Relaxed crystal structures

Nb2N (P-31m), relaxed in OFR2:
{"group": "P-31m", "cell": {"a": 5.292, "c": 4.962}, "sites": [["Nb", "6k", 0.3337, 0, 0.2481], ["N", "1a", 0, 0, 0], ["N", "2d", "1/3", "2/3", 0.5]]}
